Relaxed structures from a DFT study of atomic C adsorbed on Si/Ti-terminated C54-TiSi2(131) (axes a < b < c)

They can include metastable forms and reference structures, such as a clean host or a free molecule. Learned potentials proposed many of the starting structures, and made any amorphous part.

A slab (CSi48Ti24), relaxed in rev-vdW-DF2 with the first 36 atoms held:
73
Lattice="11.2998 0 0 -0.3276 9.7828 0 0 0 22.5" pbc="T T F"
Ti 2.534 0.134 6.02
Si -0.004 1.211 6
Si 8.731 2.317 6.04
Ti 6.192 3.394 6.02
Si 3.653 4.472 6
Si 1.088 5.578 6.04
Ti 9.849 6.655 6.02
Si 7.311 7.733 6
Si 4.746 8.839 6.04
Si 6.667 0.95 6.576
Si 4.103 2.057 6.615
Ti 1.564 3.134 6.596
Si 10.325 4.211 6.576
Si 7.76 5.317 6.615
Ti 5.221 6.395 6.596
Si 2.682 7.472 6.576
Si 0.117 8.578 6.615
Ti 8.879 9.656 6.596
Si 4.083 0.167 8.302
Si 1.518 1.274 8.342
Ti 10.279 2.351 8.322
Si 7.74 3.428 8.302
Si 5.175 4.535 8.342
Ti 2.636 5.612 8.322
Si 0.098 6.689 8.302
Si 8.832 7.796 8.342
Ti 6.294 8.873 8.322
Si 8.189 1.013 8.918
Ti 5.651 2.09 8.898
Si 3.112 3.168 8.878
Si 0.547 4.274 8.918
Ti 9.308 5.351 8.898
Si 6.769 6.428 8.878
Si 4.204 7.535 8.918
Ti 1.666 8.612 8.898
Si 10.427 9.69 8.878
Si 0.524 2.405 10.62
Si 4.155 5.646 10.595
Ti 10.371 7.849 10.65
Si 7.828 8.897 10.597
Si 5.601 0.234 10.666
Ti 3.067 1.324 10.684
Si 9.251 3.526 10.687
Ti 6.705 4.578 10.682
Si 1.583 6.782 10.676
Ti 9.737 1.067 11.189
Si 7.219 2.101 11.198
Si 10.872 5.415 11.196
Si 8.278 6.505 11.2
Ti 5.715 7.557 11.228
Si 3.22 8.652 11.167
Si 0.959 0.018 11.26
Si 4.602 3.265 11.323
Ti 2.074 4.323 11.254
Ti 7.266 0.075 12.915
Ti 10.786 3.536 12.891
Si 8.317 4.546 12.917
Si 5.586 5.629 12.907
Ti 3.104 6.761 12.864
Si 0.662 7.821 12.947
Si 9.536 9.083 12.904
Si 4.707 1.28 12.967
Si 2.003 2.457 12.957
Ti 2.534 0.006 13.429
Si 8.701 2.113 13.449
Ti 9.729 6.624 13.442
Ti 6.215 3.22 13.485
Si 1 5.441 13.546
Si 4.614 8.694 13.518
Si 0.012 1.147 13.565
Si 3.613 4.31 13.574
C 8.235 8.149 13.73
Si 6.592 7.454 14.018

A slab (CSi48Ti24), relaxed in rev-vdW-DF2 with the first 36 atoms held:
73
Lattice="11.2998 0 0 -0.3276 9.7828 0 0 0 22.5" pbc="T T F"
Ti 2.534 0.134 6.02
Si -0.004 1.211 6
Si 8.731 2.317 6.04
Ti 6.192 3.394 6.02
Si 3.653 4.472 6
Si 1.088 5.578 6.04
Ti 9.849 6.655 6.02
Si 7.311 7.733 6
Si 4.746 8.839 6.04
Si 6.667 0.95 6.576
Si 4.103 2.057 6.615
Ti 1.564 3.134 6.596
Si 10.325 4.211 6.576
Si 7.76 5.317 6.615
Ti 5.221 6.395 6.596
Si 2.682 7.472 6.576
Si 0.117 8.578 6.615
Ti 8.879 9.656 6.596
Si 4.083 0.167 8.302
Si 1.518 1.274 8.342
Ti 10.279 2.351 8.322
Si 7.74 3.428 8.302
Si 5.175 4.535 8.342
Ti 2.636 5.612 8.322
Si 0.098 6.689 8.302
Si 8.832 7.796 8.342
Ti 6.294 8.873 8.322
Si 8.189 1.013 8.918
Ti 5.651 2.09 8.898
Si 3.112 3.168 8.878
Si 0.547 4.274 8.918
Ti 9.308 5.351 8.898
Si 6.769 6.428 8.878
Si 4.204 7.535 8.918
Ti 1.666 8.612 8.898
Si 10.427 9.69 8.878
Si 0.522 2.388 10.616
Si 4.174 5.642 10.605
Si 7.824 8.912 10.627
Si 5.593 0.251 10.678
Ti 3.045 1.322 10.67
Si 9.247 3.509 10.664
Ti 6.693 4.581 10.651
Si 1.609 6.772 10.676
Ti 10.36 7.842 10.685
Ti 9.725 1.037 11.233
Si 7.216 2.142 11.188
Ti 2.086 4.312 11.232
Si 10.859 5.385 11.159
Ti 5.737 7.561 11.217
Si 3.232 8.67 11.183
Si 0.941 0.007 11.301
Si 4.605 3.258 11.284
Si 8.243 6.526 11.256
Si 8.264 4.549 12.805
Ti 7.129 0.266 12.883
Si 4.676 1.272 12.892
Si 2.006 2.438 12.928
Ti 3.179 6.793 12.866
Si 0.691 7.82 12.887
Ti 10.789 3.606 13.017
Si 5.648 5.713 12.972
Si 9.278 8.967 12.972
Ti 2.542 0.003 13.47
Si -0.027 1.003 13.498
Si 8.701 2.127 13.509
Ti 6.199 3.248 13.459
Si 3.682 4.291 13.486
Ti 9.87 6.423 13.55
Si 7.233 7.568 13.516
Si 4.75 8.63 13.539
Si 1.272 5.46 13.655
C 10.994 5.024 14.397

A slab (CSi48Ti24), relaxed in rev-vdW-DF2 with the first 36 atoms held:
73
Lattice="11.2998 0 0 -0.3276 9.7828 0 0 0 22.5" pbc="T T F"
Ti 2.534 0.134 6.02
Si -0.004 1.211 6
Si 8.731 2.317 6.04
Ti 6.192 3.394 6.02
Si 3.653 4.472 6
Si 1.088 5.578 6.04
Ti 9.849 6.655 6.02
Si 7.311 7.733 6
Si 4.746 8.839 6.04
Si 6.667 0.95 6.576
Si 4.103 2.057 6.615
Ti 1.564 3.134 6.596
Si 10.325 4.211 6.576
Si 7.76 5.317 6.615
Ti 5.221 6.395 6.596
Si 2.682 7.472 6.576
Si 0.117 8.578 6.615
Ti 8.879 9.656 6.596
Si 4.083 0.167 8.302
Si 1.518 1.274 8.342
Ti 10.279 2.351 8.322
Si 7.74 3.428 8.302
Si 5.175 4.535 8.342
Ti 2.636 5.612 8.322
Si 0.098 6.689 8.302
Si 8.832 7.796 8.342
Ti 6.294 8.873 8.322
Si 8.189 1.013 8.918
Ti 5.651 2.09 8.898
Si 3.112 3.168 8.878
Si 0.547 4.274 8.918
Ti 9.308 5.351 8.898
Si 6.769 6.428 8.878
Si 4.204 7.535 8.918
Ti 1.666 8.612 8.898
Si 10.427 9.69 8.878
Si 0.483 2.378 10.573
Si 4.179 5.649 10.611
Si 7.832 8.927 10.623
Si 5.599 0.25 10.671
Ti 3.038 1.292 10.668
Si 9.236 3.523 10.675
Ti 6.721 4.596 10.65
Si 1.617 6.757 10.682
Ti 10.386 7.845 10.673
Si 7.213 2.16 11.178
Si 4.641 3.238 11.156
Ti 2.067 4.284 11.24
Si 10.879 5.395 11.176
Si 8.287 6.536 11.248
Ti 5.752 7.587 11.209
Si 3.238 8.614 11.222
Ti 9.703 1.061 11.257
Si 0.615 9.776 11.302
Ti 7.125 0.302 12.876
Si 4.662 1.291 12.916
Si 1.781 2.301 12.871
Ti 10.753 3.505 12.882
Si 8.334 4.563 12.918
Si 9.326 8.96 12.934
Si 6.004 5.852 12.966
Ti 3.331 6.568 12.998
Si 0.71 7.821 12.987
Si 3.542 3.851 13.329
Ti 9.87 6.532 13.437
Si 8.636 2.193 13.537
Ti 6.085 3.384 13.456
Si 0.985 5.43 13.465
Si 4.709 8.673 13.473
Ti 2.222 9.764 13.486
Si 11.161 1.042 13.638
Si 7.332 7.736 13.617
C 4.671 5.1 13.937

A slab (CSi48Ti24), relaxed in rev-vdW-DF2 with the first 36 atoms held:
73
Lattice="11.2998 0 0 -0.3276 9.7828 0 0 0 22.5" pbc="T T F"
Ti 2.534 0.134 6.02
Si -0.004 1.211 6
Si 8.731 2.317 6.04
Ti 6.192 3.394 6.02
Si 3.653 4.472 6
Si 1.088 5.578 6.04
Ti 9.849 6.655 6.02
Si 7.311 7.733 6
Si 4.746 8.839 6.04
Si 6.667 0.95 6.576
Si 4.103 2.057 6.615
Ti 1.564 3.134 6.596
Si 10.325 4.211 6.576
Si 7.76 5.317 6.615
Ti 5.221 6.395 6.596
Si 2.682 7.472 6.576
Si 0.117 8.578 6.615
Ti 8.879 9.656 6.596
Si 4.083 0.167 8.302
Si 1.518 1.274 8.342
Ti 10.279 2.351 8.322
Si 7.74 3.428 8.302
Si 5.175 4.535 8.342
Ti 2.636 5.612 8.322
Si 0.098 6.689 8.302
Si 8.832 7.796 8.342
Ti 6.294 8.873 8.322
Si 8.189 1.013 8.918
Ti 5.651 2.09 8.898
Si 3.112 3.168 8.878
Si 0.547 4.274 8.918
Ti 9.308 5.351 8.898
Si 6.769 6.428 8.878
Si 4.204 7.535 8.918
Ti 1.666 8.612 8.898
Si 10.427 9.69 8.878
Ti 3.05 1.303 10.649
Si 0.53 2.403 10.61
Ti 6.703 4.575 10.648
Si 4.162 5.634 10.641
Si 7.829 8.913 10.614
Si 5.616 0.25 10.658
Si 9.246 3.511 10.665
Si 1.592 6.778 10.689
Ti 10.351 7.847 10.683
Ti 9.727 1.047 11.206
Si 7.224 2.146 11.175
Si 10.866 5.403 11.206
Ti 5.754 7.554 11.207
Si 3.26 8.673 11.167
Si 0.946 0.01 11.252
Si 4.601 3.263 11.264
Si 8.249 6.517 11.274
Ti 2.073 4.322 11.437
Ti 7.124 0.273 12.87
Si 4.69 1.232 12.859
Si 1.921 2.298 12.925
Ti 10.757 3.47 12.865
Si 8.325 4.537 12.884
Si 5.707 5.69 12.934
Ti 3.117 6.835 12.886
Si 0.64 7.842 12.88
Si 9.268 9.004 12.969
Ti 6.202 3.242 13.439
Ti 9.813 6.539 13.437
Si 11.199 1.018 13.55
Si 8.725 2.096 13.521
Si 7.274 7.584 13.49
Si 4.788 8.605 13.515
Ti 2.251 9.722 13.457
Si 3.735 3.92 13.675
Si 0.828 5.427 13.729
C 2.599 5.27 14.009

A slab (CSi48Ti24), relaxed in rev-vdW-DF2 with the first 36 atoms held:
73
Lattice="11.2998 0 0 -0.3276 9.7828 0 0 0 22.5" pbc="T T F"
Ti 2.534 0.134 6.02
Si -0.004 1.211 6
Si 8.731 2.317 6.04
Ti 6.192 3.394 6.02
Si 3.653 4.472 6
Si 1.088 5.578 6.04
Ti 9.849 6.655 6.02
Si 7.311 7.733 6
Si 4.746 8.839 6.04
Si 6.667 0.95 6.576
Si 4.103 2.057 6.615
Ti 1.564 3.134 6.596
Si 10.325 4.211 6.576
Si 7.76 5.317 6.615
Ti 5.221 6.395 6.596
Si 2.682 7.472 6.576
Si 0.117 8.578 6.615
Ti 8.879 9.656 6.596
Si 4.083 0.167 8.302
Si 1.518 1.274 8.342
Ti 10.279 2.351 8.322
Si 7.74 3.428 8.302
Si 5.175 4.535 8.342
Ti 2.636 5.612 8.322
Si 0.098 6.689 8.302
Si 8.832 7.796 8.342
Ti 6.294 8.873 8.322
Si 8.189 1.013 8.918
Ti 5.651 2.09 8.898
Si 3.112 3.168 8.878
Si 0.547 4.274 8.918
Ti 9.308 5.351 8.898
Si 6.769 6.428 8.878
Si 4.204 7.535 8.918
Ti 1.666 8.612 8.898
Si 10.427 9.69 8.878
Ti 3.063 1.308 10.644
Si 0.48 2.444 10.601
Si 4.168 5.643 10.646
Si 1.658 6.715 10.613
Ti 10.348 7.84 10.643
Si 7.831 8.909 10.626
Si 5.599 0.249 10.68
Si 9.228 3.531 10.71
Ti 6.694 4.601 10.714
Si 0.914 0.114 11.182
Ti 9.722 1.049 11.228
Si 7.217 2.147 11.198
Ti 2.091 4.28 11.224
Si 10.894 5.382 11.187
Ti 5.752 7.558 11.215
Si 3.237 8.655 11.209
Si 4.599 3.244 11.278
Si 8.274 6.523 11.329
Si 0.676 7.983 12.549
Ti 7.118 0.255 12.892
Si 4.651 1.269 12.92
Si 1.983 2.382 12.9
Ti 10.789 3.5 12.902
Si 8.361 4.581 12.99
Si 5.58 5.743 13.017
Ti 2.975 6.787 12.977
Si 9.287 8.951 12.973
Si 11.244 1.003 13.512
Si 8.702 2.129 13.517
Ti 6.193 3.273 13.457
Si 3.599 4.256 13.53
Ti 10.15 6.515 13.489
Si 4.729 8.574 13.517
Ti 2.218 9.752 13.465
Si 7.243 7.568 13.552
Si 1.23 5.044 13.875
C 0.949 6.869 13.942
